Relaxed structures from a DFT study of interstitial O in a stack of amorphous HfO2 between TiN(001) electrodes with 5.2 more O per nm²

They can include metastable forms and reference structures, such as a clean host or a free molecule. Learned potentials proposed many of the starting structures, and made any amorphous part.

A periodic cell (Hf53N65O119Ti65), relaxed in r2SCAN:
302
Lattice="10.79 0 0 0 10.79 0 0.7237 -0.3621 28.615" pbc="T T T"
Ti 10.075 3.132 0.024
Ti 2.476 8.176 0.032
Ti 4.334 10.678 0.004
N 3.888 1.917 0.092
N 5.534 4.407 0.147
N 9.668 5.215 0.057
N 2.993 6.077 0.078
N 7.196 6.885 0.101
N 0.504 7.722 0.137
N 4.753 8.579 0.137
N 8.845 9.373 0.097
N 6.334 0.262 0.178
N 10.452 1.092 0.197
N 7.975 2.731 0.202
N 1.346 3.552 0.159
N 1.769 1.494 2.145
N 3.439 3.989 2.14
N 2.59 8.151 2.132
N 4.252 10.632 2.145
Ti 6.383 0.282 2.206
N 8.408 0.66 2.184
Ti 10.43 1.046 2.212
Ti 3.898 1.914 2.173
N 5.926 2.324 2.181
Ti 7.961 2.725 2.203
N 10.064 3.156 2.173
Ti 1.373 3.562 2.213
Ti 5.519 4.375 2.195
N 7.592 4.817 2.168
Ti 9.661 5.24 2.22
N 0.936 5.647 2.158
Ti 2.998 6.073 2.186
N 5.102 6.486 2.159
Ti 7.202 6.893 2.211
N 9.237 7.305 2.168
Ti 0.478 7.745 2.194
Ti 4.703 8.571 2.171
N 6.771 8.973 2.166
Ti 8.857 9.392 2.194
N 0.096 9.8 2.217
Ti 2.114 10.215 2.171
Ti 1.767 1.495 4.225
N 6.334 0.254 4.328
Ti 8.41 0.663 4.338
N 10.48 1.08 4.324
N 3.841 1.911 4.33
Ti 5.919 2.322 4.316
N 7.991 2.738 4.321
Ti 10.076 3.141 4.294
N 1.355 3.569 4.323
Ti 3.429 3.964 4.268
N 5.508 4.394 4.308
Ti 7.587 4.819 4.305
N 9.656 5.235 4.298
Ti 0.936 5.637 4.289
N 3.016 6.062 4.274
Ti 5.1 6.468 4.303
N 7.169 6.895 4.285
Ti 9.227 7.324 4.334
N 0.52 7.73 4.299
Ti 2.614 8.166 4.273
N 4.676 8.559 4.287
Ti 6.739 8.968 4.312
N 8.821 9.389 4.311
N 2.179 10.224 4.299
Ti 4.246 10.644 4.26
Ti 10.896 9.822 4.356
O 1.732 1.507 6.304
Ti 10.409 1.101 6.418
N 5.944 2.317 6.422
Ti 7.985 2.734 6.428
N 10.086 3.157 6.438
Ti 1.38 3.641 6.422
N 3.418 4.002 6.36
Ti 5.506 4.356 6.415
N 7.586 4.821 6.441
Ti 9.665 5.204 6.391
N 0.938 5.638 6.448
Ti 3.001 6.049 6.37
N 5.098 6.478 6.423
Ti 7.185 6.899 6.364
Ti 0.522 7.709 6.389
N 2.601 8.142 6.429
Ti 4.675 8.603 6.386
Ti 8.793 9.41 6.424
Ti 2.218 10.154 6.445
N 4.264 10.613 6.366
Ti 6.314 0.269 6.456
N 8.403 0.673 6.49
Ti 3.885 1.913 6.54
N 9.24 7.321 6.465
N 6.737 8.978 6.475
N 10.903 9.81 6.478
N 3.361 1.381 8.407
N 4.161 2.46 8.428
N 2.99 6.064 8.416
N 7.179 6.898 8.445
N 10.501 1.102 8.499
N 8.018 2.769 8.494
N 5.609 4.434 8.499
N 9.641 5.263 8.456
Ti 5.154 6.488 8.506
N 0.529 7.747 8.545
N 4.645 8.532 8.514
N 8.786 9.389 8.544
N 2.146 10.111 8.47
N 6.285 0.254 8.593
N 1.419 3.547 8.562
Ti 9.186 7.351 8.631
Ti 2.627 8.081 8.619
Ti 10.944 9.779 8.632
Ti 7.613 4.866 8.688
Ti 0.909 5.647 8.699
Ti 8.456 0.642 8.826
Ti 10.011 3.213 8.843
Ti 6.69 8.946 8.768
Ti 6.089 2.306 8.913
Ti 3.439 4.19 9.02
Ti 1.543 1.564 9.1
Ti 4.215 10.526 9.113
O 4.994 6.107 10.341
O 0.679 5.794 10.486
O 2.667 7.957 10.504
O 0.303 9.829 10.527
O 8.621 0.846 10.562
O 9.957 3.436 10.563
O 7.642 4.934 10.581
O 9.33 7.388 10.554
O 6.402 8.537 10.589
O 5.755 2.435 10.665
O 4.109 0.247 10.776
O 3.694 3.837 10.768
O 1.763 1.511 10.902
Hf 0.652 7.848 11.258
Hf 5.797 4.423 11.38
Hf 9.639 5.25 11.593
Hf 4.39 7.565 11.623
Hf 7.951 8.454 11.926
Hf 3.729 2.003 12.052
Hf 0.921 0.131 12.205
O 7.334 10.403 12.398
Hf 8.403 1.355 12.493
O 7.293 2.963 12.605
O 5.575 6.121 12.703
O 10.905 6.587 12.699
O 9.758 8.972 12.678
O 1.614 9.065 12.673
O 8.331 6.51 12.824
O 3.024 6.757 12.882
O 10.385 1.37 13.05
O 4.545 8.983 13.004
O 2.397 3.402 13.119
O 4.848 3.662 13.081
O 2.523 0.789 13.233
O 10.015 4.171 13.168
O 4.96 1.158 13.616
O 7.03 8.31 13.759
Hf 3.348 5.113 13.975
Hf 6.096 10.125 14.043
Hf 9.761 7.49 14.14
Hf 0.643 3.268 14.159
Hf 2.832 8.601 14.278
Hf 6.666 6.328 14.438
O 7.501 1.085 14.477
Hf 6.281 2.806 14.459
O 7.398 4.489 14.743
O 1.581 4.931 15.01
O 0.8 7.797 14.994
Hf 3.306 0.942 15.235
O 4.924 5.246 15.243
O 4.382 9.856 15.268
O 1.874 10.1 15.289
O 3.193 7.001 15.512
O 9.257 8.915 15.51
O 1.693 2.098 15.625
O 8.574 6.496 15.557
O 10.141 3.319 15.838
O 10.095 0.669 15.886
O 4.753 2.406 15.898
O 6.834 9.939 16.021
O 6.191 7.332 16.198
Hf 10.995 9.568 16.322
Hf 8.701 4.542 16.397
Hf 8.201 0.728 16.542
O 7.372 2.713 16.451
Hf 1.361 6.478 16.561
Hf 4.569 6.391 17.094
Hf 7.898 8.22 17.06
O 3.542 0.422 17.225
Hf 11.143 2.017 17.185
O 10.484 5.511 17.198
Hf 5.086 9.817 17.322
O 0.612 8.034 17.558
Hf 5.671 2.743 17.711
O 4.021 8.239 17.714
O 8.989 9.89 17.767
O 0.775 0.078 17.875
O 6.452 0.782 17.926
O 5.769 4.751 17.86
O 2.735 5.795 17.888
O 9.334 1.674 18.15
O 8.184 6.677 18.297
O 8.402 4.312 18.359
O 6.512 8.856 18.505
O 1.748 2.233 18.633
Hf 2.64 0.417 19.059
Hf 9.953 5.899 19.119
O 4.516 2.03 19.244
O 10.677 3.925 19.431
O 4.926 6.468 19.379
Hf 10.077 10.482 19.435
O 4.552 10.234 19.455
Hf 6.866 5.471 19.605
O 6.804 2.838 19.666
Hf 8.875 2.85 19.869
O 9.676 8.362 19.88
Hf 6.279 0.655 20.005
Hf 2.923 6.1 20.014
O 0.925 6.53 20.002
O 1.313 9.898 19.99
O 2.949 4.101 20.159
O 8.31 0.659 20.347
Hf 5.252 8.353 20.255
O 10.588 1.507 20.48
Hf 1.27 2.962 20.615
O 8.675 5.067 20.637
O 7.144 7.283 20.596
O 3.061 8.01 20.779
O 2.654 1.35 20.871
Hf 4.467 3.032 21.031
Hf 0.781 8.31 21.079
O 5.662 4.656 21.328
O 6.422 9.749 21.278
Hf 8.488 8.464 21.626
O 10.157 9.892 21.577
O 5.517 1.423 21.763
O 8.906 2.878 21.972
O 0.593 4.308 22.037
O 2.989 5.908 22.138
O 9.883 7.13 22.132
O 5.218 7.415 22.152
Hf 9.575 0.961 22.36
O 3.861 9.989 22.394
O 3.057 2.988 22.584
Hf 9.438 4.995 22.658
Hf 2.724 0.813 22.867
O 0.704 1.412 22.989
O 1.404 8.361 23.017
O 8.153 10.303 22.954
Hf 3.472 7.859 23.062
Hf 5.788 -0.185 23.172
Hf 5.864 5.614 23.161
O 7.729 5.986 23.197
Hf 2.012 4.733 23.464
O 4.225 1.131 24.23
O 6.408 3.756 24.218
O 10.897 5.737 24.181
O 6.827 1.103 24.396
O 9.296 3.884 24.404
O 3.949 4.533 24.392
O 6.59 9.172 24.431
O 9.442 1.183 24.52
O 1.849 -0.055 24.551
O 2.414 6.621 24.605
O 4.96 6.812 24.563
O 9.652 8.828 24.582
O 4.051 9.103 24.66
O 1.224 3.352 24.842
Hf 11.222 7.715 24.751
Hf 4.854 2.831 25.084
Hf 8.309 10.168 25.107
Hf 11.402 1.458 25.204
Hf 7.913 2.622 25.218
Hf 10.494 4.612 25.941
Hf 5.587 8.275 25.939
Hf 3.674 5.788 26.059
Hf 2.958 9.945 26.083
O 1.228 8.839 26.345
O 6.226 2.533 26.536
O 10.165 6.673 26.547
O 10.221 -0.204 26.713
O 8.071 1 26.729
O 2.254 1.051 26.719
O 4.022 3.784 26.738
O 8.475 4.213 26.71
O 1.685 5.256 26.731
O 7.511 8.817 26.711
O 10.627 2.671 26.782
O 5.691 6.255 26.775
O 3.589 7.814 26.789
O 4.95 10.154 26.766
Ti 11.352 9.555 28.022
Ti 9.126 0.392 28.2
Ti 6.726 1.911 28.201
Ti 9.997 6.887 28.348
Ti 8.282 4.439 28.495
Ti 7.528 8.616 28.533
Ti 2.44 1.15 28.574
Ti 4.177 3.581 28.582
Ti 1.67 5.242 28.565
Ti 5.879 6.119 28.57
N 2.812 9.854 28.604

A periodic cell (Hf53N65O119Ti65), relaxed in r2SCAN:
302
Lattice="10.79 0 0 0 10.79 0 0.7237 -0.3621 28.615" pbc="T T T"
Ti 10.063 3.138 0.025
Ti 2.486 8.137 0.024
N 3.88 1.914 0.102
N 9.665 5.214 0.067
N 2.991 6.072 0.089
N 7.195 6.883 0.11
N 0.504 7.708 0.144
N 4.759 8.568 0.133
N 8.852 9.368 0.101
N 6.337 0.259 0.181
N 10.455 1.102 0.181
N 7.97 2.733 0.204
N 1.349 3.543 0.173
N 5.532 4.403 0.166
N 2.599 8.125 2.12
Ti 2.112 10.204 2.122
N 4.275 10.627 2.129
Ti 6.382 0.276 2.202
N 8.391 0.654 2.176
Ti 10.414 1.026 2.183
N 1.767 1.49 2.173
Ti 3.91 1.913 2.194
N 5.922 2.325 2.193
Ti 7.949 2.738 2.222
N 10.053 3.169 2.168
Ti 1.355 3.57 2.225
N 3.44 3.985 2.158
Ti 5.517 4.386 2.212
N 7.588 4.819 2.181
Ti 9.654 5.259 2.234
N 0.934 5.641 2.173
Ti 3.003 6.042 2.204
N 5.104 6.476 2.171
Ti 7.206 6.88 2.225
N 9.235 7.299 2.177
Ti 0.486 7.728 2.198
Ti 4.719 8.555 2.184
N 6.776 8.962 2.172
Ti 8.841 9.376 2.197
N 0.091 9.788 2.251
N 2.36 10.094 4.059
N 10.294 1.19 4.159
Ti 1.805 1.503 4.24
N 6.333 0.25 4.336
N 3.83 1.904 4.327
Ti 5.907 2.31 4.347
N 7.976 2.744 4.335
Ti 10.064 3.163 4.293
N 1.361 3.546 4.344
Ti 3.43 3.98 4.295
N 5.506 4.387 4.323
Ti 7.579 4.814 4.331
N 9.65 5.23 4.323
Ti 0.936 5.638 4.311
N 3.022 6.055 4.304
Ti 5.097 6.468 4.329
N 7.168 6.895 4.309
N 0.518 7.738 4.334
Ti 2.613 8.129 4.287
N 4.686 8.541 4.296
Ti 6.742 8.97 4.322
N 8.836 9.385 4.337
Ti 4.277 10.621 4.254
Ti 8.383 0.665 4.351
Ti 9.239 7.306 4.357
Ti 10.885 9.797 4.359
O 1 0.274 5.433
Ti 7.987 2.727 6.447
Ti 5.516 4.357 6.428
Ti 9.668 5.205 6.44
Ti 2.996 6.034 6.412
N 5.089 6.465 6.445
Ti 7.176 6.879 6.406
Ti 4.682 8.575 6.404
N 4.247 10.638 6.445
Ti 6.297 0.258 6.483
N 8.413 0.666 6.508
Ti 10.476 1.121 6.531
Ti 3.854 1.932 6.525
N 5.925 2.317 6.501
N 10.087 3.141 6.464
Ti 1.377 3.572 6.493
N 3.446 3.993 6.469
N 7.585 4.809 6.477
N 0.938 5.645 6.482
N 9.227 7.294 6.506
Ti 0.508 7.725 6.482
N 2.592 8.161 6.471
N 6.729 8.964 6.496
Ti 8.769 9.398 6.482
Ti 2.274 10.231 6.57
N 10.751 9.632 6.701
N 1.892 1.685 6.802
N 10.493 1.111 8.545
N 7.986 2.753 8.521
N 5.548 4.362 8.521
N 9.632 5.232 8.493
N 3.006 6.032 8.46
Ti 5.116 6.44 8.535
N 7.163 6.881 8.464
N 4.645 8.535 8.529
N 2.224 10.213 8.533
N 6.31 0.241 8.587
N 3.881 1.934 8.565
N 1.373 3.617 8.616
N 0.538 7.729 8.594
N 8.744 9.376 8.607
Ti 7.62 4.805 8.699
Ti 9.174 7.324 8.683
Ti 2.659 8.111 8.654
Ti 10.88 9.805 8.699
Ti 8.393 0.67 8.849
Ti 1.774 1.577 8.827
Ti 5.926 2.316 8.849
Ti 0.948 5.63 8.766
Ti 6.673 8.926 8.813
Ti 10.049 3.168 8.922
Ti 3.437 4.006 8.906
Ti 4.249 -0.093 9.059
O 5.066 6.148 10.365
O 0.672 5.783 10.533
O 2.661 7.97 10.523
O 8.603 0.851 10.573
O 5.709 2.437 10.635
O 9.947 3.407 10.628
O 7.637 4.912 10.587
O 9.322 7.355 10.587
O 6.394 8.542 10.616
O 11.05 9.801 10.571
O 3.702 3.873 10.681
O 4.174 0.201 10.754
O 1.895 1.497 10.765
Hf 0.652 7.85 11.318
Hf 5.783 4.423 11.355
Hf 9.623 5.239 11.628
Hf 4.389 7.595 11.623
Hf 3.736 2.022 11.972
Hf 7.95 8.436 11.951
Hf 1.005 0.219 12.095
O 7.381 10.392 12.417
Hf 8.44 1.359 12.504
O 7.29 2.94 12.579
O 5.493 6.101 12.742
O 10.902 6.556 12.736
O 9.747 8.899 12.709
O 1.613 9.13 12.667
O 8.302 6.483 12.843
O 2.988 6.806 12.874
O 10.445 1.389 12.99
O 2.39 3.457 13.045
O 4.841 3.648 13.05
O 4.541 9.011 12.994
O 2.559 0.842 13.205
O 9.989 4.165 13.209
O 4.986 1.151 13.595
O 6.993 8.293 13.756
Hf 3.372 5.139 13.928
Hf 6.105 10.135 14.035
Hf 0.68 3.286 14.137
Hf 9.756 7.455 14.165
Hf 2.83 8.623 14.267
Hf 6.281 2.791 14.431
Hf 6.641 6.318 14.448
O 7.526 1.092 14.474
O 7.384 4.478 14.728
O 1.612 4.945 14.99
O 0.809 7.814 14.985
Hf 3.329 0.949 15.211
O 4.908 5.242 15.253
O 4.393 9.86 15.265
O 1.889 10.123 15.285
O 3.207 7.032 15.514
O 9.259 8.894 15.522
O 1.716 2.113 15.598
O 8.546 6.48 15.572
O 10.165 3.314 15.829
O 10.104 0.663 15.87
O 4.768 2.405 15.882
O 6.843 9.944 16.014
O 6.186 7.339 16.208
Hf 11.007 9.567 16.304
O 7.385 2.711 16.446
Hf 8.708 4.521 16.372
Hf 8.21 0.729 16.538
Hf 1.379 6.487 16.544
Hf 4.569 6.397 17.095
Hf 7.899 8.221 17.062
O 3.557 0.435 17.216
Hf 11.163 2.009 17.156
O 10.491 5.521 17.169
Hf 5.091 9.822 17.315
O 0.626 8.037 17.549
Hf 5.681 2.751 17.696
O 4.03 8.247 17.739
O 8.994 9.898 17.765
O 0.789 0.074 17.861
O 6.458 0.787 17.916
O 5.78 4.758 17.854
O 2.736 5.802 17.886
O 9.357 1.677 18.142
O 8.421 4.322 18.341
O 8.191 6.691 18.312
O 6.52 8.87 18.507
O 1.752 2.234 18.623
Hf 2.648 0.419 19.045
Hf 9.968 5.898 19.093
O 4.529 2.042 19.235
O 10.692 3.936 19.423
O 4.933 6.467 19.381
Hf 10.086 10.494 19.424
O 4.559 10.246 19.453
O 6.823 2.844 19.646
Hf 6.881 5.479 19.594
Hf 8.89 2.859 19.856
O 9.683 8.38 19.877
Hf 6.289 0.663 19.99
Hf 2.926 6.109 20.007
O 0.927 6.539 20.002
O 1.318 9.906 19.985
O 2.958 4.11 20.146
Hf 5.256 8.36 20.244
O 8.32 0.667 20.341
O 10.597 1.517 20.479
Hf 1.283 2.967 20.603
O 8.687 5.074 20.626
O 7.149 7.29 20.596
O 3.066 8.017 20.78
O 2.664 1.347 20.862
Hf 4.471 3.039 21.02
Hf 0.782 8.319 21.073
O 5.673 4.653 21.325
O 6.431 9.756 21.268
Hf 8.492 8.477 21.61
O 10.163 9.905 21.579
O 5.531 1.435 21.753
O 8.91 2.888 21.964
O 0.595 4.311 22.029
O 2.998 5.908 22.133
O 9.884 7.145 22.135
O 5.226 7.418 22.15
Hf 9.577 0.97 22.352
O 3.877 9.993 22.401
O 3.042 2.993 22.562
Hf 9.441 4.994 22.647
Hf 2.728 0.814 22.86
O 0.705 1.414 22.991
O 1.41 8.368 23.015
O 8.146 10.317 22.954
Hf 3.479 7.856 23.055
Hf 5.806 -0.166 23.153
Hf 5.873 5.612 23.152
O 7.736 5.98 23.194
Hf 2.016 4.729 23.452
O 4.229 1.143 24.215
O 6.418 3.765 24.232
O 10.895 5.737 24.175
O 6.823 1.121 24.402
O 9.301 3.882 24.402
O 3.95 4.514 24.39
O 6.579 9.187 24.435
O 9.443 1.185 24.518
O 1.856 -0.047 24.556
O 2.415 6.609 24.6
O 4.965 6.802 24.561
O 9.65 8.832 24.585
Hf 11.219 7.714 24.732
O 4.034 9.083 24.668
O 1.226 3.357 24.838
Hf 4.871 2.825 25.091
Hf 8.306 10.171 25.106
Hf 11.401 1.466 25.191
Hf 7.923 2.627 25.226
Hf 10.497 4.615 25.935
Hf 5.588 8.266 25.934
Hf 3.674 5.775 26.049
Hf 2.957 9.933 26.084
O 1.227 8.83 26.335
O 6.235 2.534 26.555
O 10.166 6.668 26.55
O 10.222 -0.212 26.714
O 8.079 0.991 26.726
O 2.271 1.062 26.715
O 4.028 3.778 26.747
O 8.478 4.219 26.714
O 1.688 5.246 26.738
O 7.513 8.808 26.71
O 10.625 2.673 26.777
O 5.69 6.241 26.778
O 3.591 7.798 26.79
O 4.952 10.147 26.762
Ti 11.333 9.561 27.996
Ti 9.11 0.402 28.205
Ti 6.713 1.923 28.223
Ti 10.002 6.879 28.35
Ti 2.45 1.172 28.545
Ti 8.283 4.434 28.5
Ti 7.529 8.606 28.532
Ti 4.175 3.587 28.591
Ti 1.665 5.241 28.571
Ti 5.883 6.122 28.571
N 2.817 9.848 28.595
Ti 5.068 10.308 28.61

A periodic cell (Hf53N65O119Ti65), relaxed in r2SCAN:
302
Lattice="10.79 0 0 0 10.79 0 0.7237 -0.3621 28.615" pbc="T T T"
Ti 10.089 3.118 0.021
N 9.678 5.205 0.045
Ti 2.496 8.168 0.041
N 2.096 10.21 0.008
Ti 4.324 10.665 0.011
N 3.885 1.911 0.112
N 2.997 6.07 0.09
N 7.192 6.882 0.098
N 0.501 7.717 0.143
N 4.744 8.574 0.141
N 8.851 9.366 0.101
N 6.336 0.258 0.189
N 10.461 1.083 0.209
N 7.975 2.726 0.209
N 1.358 3.538 0.168
N 5.543 4.399 0.164
N 2.589 8.151 2.146
Ti 6.375 0.283 2.216
N 8.412 0.654 2.198
Ti 10.451 1.021 2.219
N 1.776 1.479 2.167
Ti 3.901 1.909 2.213
N 5.926 2.316 2.203
Ti 7.978 2.7 2.213
N 10.08 3.124 2.162
Ti 1.387 3.531 2.232
N 3.447 3.974 2.156
Ti 5.516 4.382 2.209
N 7.595 4.809 2.201
Ti 9.664 5.233 2.181
N 0.959 5.64 2.154
Ti 3.014 6.055 2.194
N 5.086 6.479 2.156
Ti 7.197 6.9 2.19
N 9.242 7.304 2.198
Ti 0.494 7.744 2.194
Ti 4.693 8.569 2.193
N 6.764 8.987 2.158
Ti 8.85 9.403 2.193
N 0.105 9.794 2.227
Ti 2.114 10.219 2.199
N 4.253 10.63 2.157
N 9.855 5.078 4.099
N 6.993 7.02 4.146
N 6.332 0.252 4.346
N 10.491 1.071 4.342
Ti 1.783 1.477 4.306
N 3.85 1.908 4.329
N 7.992 2.742 4.345
Ti 10.079 3.111 4.293
N 1.378 3.549 4.328
Ti 3.443 3.972 4.296
N 5.529 4.388 4.329
Ti 7.577 4.778 4.32
Ti 0.968 5.635 4.295
N 3.017 6.053 4.299
Ti 5.065 6.478 4.319
Ti 9.267 7.348 4.319
N 0.509 7.719 4.335
Ti 2.595 8.143 4.302
N 4.659 8.566 4.302
Ti 6.74 8.999 4.313
N 8.831 9.375 4.334
N 2.184 10.207 4.313
Ti 4.249 10.634 4.285
Ti 8.409 0.666 4.364
Ti 5.926 2.304 4.355
Ti 10.894 9.81 4.378
O 8.467 6.04 5.414
Ti 1.385 3.539 6.427
Ti 2.995 6.018 6.41
N 5.104 6.465 6.449
Ti 4.665 8.592 6.407
Ti 2.222 10.257 6.443
N 4.26 10.628 6.447
Ti 6.295 0.25 6.485
N 8.406 0.664 6.516
Ti 10.503 1.101 6.467
N 1.772 1.498 6.486
Ti 3.831 1.886 6.468
N 5.903 2.284 6.513
Ti 7.987 2.693 6.5
N 10.073 3.155 6.471
N 3.428 3.963 6.466
Ti 5.499 4.314 6.464
Ti 9.715 5.148 6.534
N 0.924 5.637 6.476
Ti 7.154 6.929 6.459
Ti 0.537 7.759 6.478
N 2.604 8.143 6.471
N 6.738 8.962 6.495
Ti 8.789 9.432 6.496
N 10.921 9.83 6.519
N 7.454 4.612 6.684
N 9.359 7.531 6.705
N 10.529 1.105 8.543
N 3.816 1.908 8.521
N 9.648 5.214 8.493
N 2.997 6.02 8.457
Ti 5.076 6.426 8.539
N 7.156 6.905 8.459
N 4.645 8.548 8.53
N 2.212 10.239 8.512
N 6.303 0.231 8.603
N 7.98 2.705 8.566
N 1.376 3.565 8.569
N 5.503 4.334 8.568
N 0.573 7.771 8.594
Ti 2.644 8.132 8.642
N 8.778 9.416 8.607
Ti 7.596 4.77 8.693
Ti 0.975 5.616 8.749
Ti 9.195 7.41 8.677
Ti 10.96 9.867 8.688
Ti 6.636 8.931 8.826
Ti 8.412 0.66 8.875
Ti 1.764 1.54 8.869
Ti 5.917 2.284 8.858
Ti 10.07 3.142 8.924
Ti 3.428 3.968 8.895
Ti 4.216 -0.101 9.038
O 5.048 6.15 10.368
O 0.68 5.787 10.51
O 2.673 7.975 10.514
O 0.28 9.813 10.549
O 8.648 0.826 10.599
O 5.682 2.416 10.644
O 9.97 3.416 10.624
O 7.633 4.915 10.617
O 9.346 7.38 10.608
O 6.387 8.54 10.631
O 4.136 0.208 10.734
O 1.843 1.486 10.735
O 3.67 3.846 10.673
Hf 5.778 4.427 11.336
Hf 0.66 7.85 11.293
Hf 9.62 5.253 11.613
Hf 4.393 7.602 11.626
Hf 3.745 2.028 11.978
Hf 7.96 8.447 11.954
Hf 0.982 0.202 12.119
O 7.361 10.398 12.418
Hf 8.436 1.349 12.521
O 7.285 2.922 12.582
O 5.503 6.101 12.736
O 10.909 6.572 12.721
O 9.748 8.937 12.723
O 1.609 9.124 12.664
O 8.312 6.502 12.846
O 2.995 6.808 12.877
O 10.444 1.397 13.014
O 2.391 3.451 13.049
O 4.84 3.651 13.04
O 4.534 9.02 12.997
O 2.548 0.843 13.185
O 9.992 4.183 13.2
O 4.973 1.156 13.597
O 6.989 8.299 13.757
Hf 3.372 5.139 13.93
Hf 6.098 10.135 14.04
Hf 0.671 3.292 14.133
Hf 9.765 7.463 14.16
Hf 2.828 8.619 14.268
Hf 6.278 2.798 14.431
Hf 6.649 6.32 14.441
O 7.515 1.089 14.484
O 7.391 4.479 14.722
O 1.612 4.948 14.989
O 0.814 7.814 14.986
Hf 3.322 0.951 15.209
O 4.913 5.236 15.248
O 4.386 9.861 15.268
O 1.881 10.129 15.272
O 3.21 7.029 15.514
O 9.261 8.894 15.525
O 1.711 2.114 15.594
O 8.555 6.484 15.568
O 10.162 3.319 15.827
O 10.098 0.665 15.872
O 4.764 2.404 15.882
O 6.84 9.941 16.019
O 6.189 7.333 16.204
Hf 11.006 9.57 16.306
O 7.381 2.716 16.447
Hf 8.707 4.527 16.374
Hf 8.206 0.73 16.542
Hf 1.379 6.486 16.547
Hf 4.571 6.395 17.093
Hf 7.898 8.221 17.06
O 3.55 0.437 17.213
Hf 11.158 2.012 17.154
O 10.491 5.523 17.175
Hf 5.088 9.824 17.316
O 0.632 8.041 17.548
Hf 5.678 2.751 17.695
O 4.032 8.245 17.736
O 8.992 9.898 17.767
O 0.786 0.077 17.861
O 6.456 0.788 17.917
O 5.778 4.758 17.854
O 2.738 5.8 17.886
O 9.354 1.681 18.142
O 8.418 4.323 18.343
O 8.189 6.69 18.309
O 6.518 8.87 18.507
O 1.749 2.237 18.62
Hf 2.645 0.423 19.045
Hf 9.965 5.901 19.098
O 4.526 2.042 19.235
O 10.689 3.938 19.427
O 4.933 6.467 19.381
Hf 10.085 10.493 19.425
O 4.556 10.247 19.451
O 6.819 2.845 19.649
Hf 6.879 5.478 19.595
Hf 8.887 2.859 19.858
O 9.685 8.374 19.876
Hf 6.287 0.664 19.992
Hf 2.927 6.108 20.007
O 0.928 6.538 20.001
O 1.319 9.906 19.983
O 2.956 4.11 20.149
Hf 5.256 8.36 20.242
O 8.318 0.667 20.341
O 10.595 1.517 20.479
Hf 1.279 2.969 20.601
O 8.685 5.073 20.629
O 7.148 7.29 20.596
O 3.066 8.016 20.779
O 2.662 1.351 20.862
Hf 4.471 3.039 21.021
Hf 0.784 8.319 21.072
O 5.672 4.655 21.327
O 6.428 9.757 21.267
Hf 8.494 8.471 21.612
O 10.162 9.902 21.575
O 5.528 1.435 21.752
O 8.91 2.886 21.966
O 0.597 4.308 22.032
O 2.995 5.91 22.135
O 9.887 7.141 22.136
O 5.225 7.419 22.149
Hf 9.577 0.967 22.353
O 3.874 9.994 22.399
O 3.05 2.993 22.569
Hf 9.443 4.993 22.651
Hf 2.728 0.817 22.86
O 0.705 1.409 22.993
O 1.409 8.368 23.014
O 8.15 10.309 22.953
Hf 3.478 7.858 23.055
Hf 5.803 -0.17 23.152
Hf 5.874 5.617 23.153
O 7.738 5.985 23.194
Hf 2.017 4.73 23.456
O 4.23 1.142 24.217
O 6.418 3.766 24.231
O 10.9 5.734 24.178
O 6.827 1.118 24.394
O 9.302 3.881 24.405
O 3.951 4.521 24.392
O 6.579 9.188 24.434
O 9.444 1.181 24.519
O 1.859 -0.05 24.554
O 2.417 6.617 24.6
O 4.966 6.808 24.561
O 9.652 8.83 24.589
Hf 11.223 7.714 24.736
O 4.038 9.089 24.666
O 1.226 3.351 24.842
Hf 4.87 2.828 25.087
Hf 8.306 10.168 25.105
Hf 11.402 1.455 25.196
Hf 7.921 2.621 25.222
Hf 10.503 4.606 25.938
Hf 5.584 8.274 25.936
Hf 3.678 5.783 26.05
Hf 2.955 9.933 26.084
O 1.227 8.832 26.344
O 6.232 2.523 26.549
O 10.168 6.667 26.543
O 10.233 -0.204 26.721
O 2.263 1.047 26.727
O 8.077 0.987 26.729
O 4.033 3.781 26.746
O 8.478 4.21 26.711
O 1.696 5.25 26.731
O 7.506 8.817 26.712
O 10.63 2.662 26.78
O 5.687 6.25 26.776
O 3.588 7.807 26.795
O 4.945 10.151 26.773
Ti 11.358 9.549 28.026
Ti 9.13 0.387 28.201
Ti 6.72 1.898 28.215
Ti 10.007 6.889 28.338
Ti 8.275 4.418 28.49
Ti 7.521 8.622 28.536
Ti 2.459 1.147 28.565
Ti 4.178 3.573 28.585
Ti 1.684 5.238 28.563
Ti 5.877 6.125 28.57
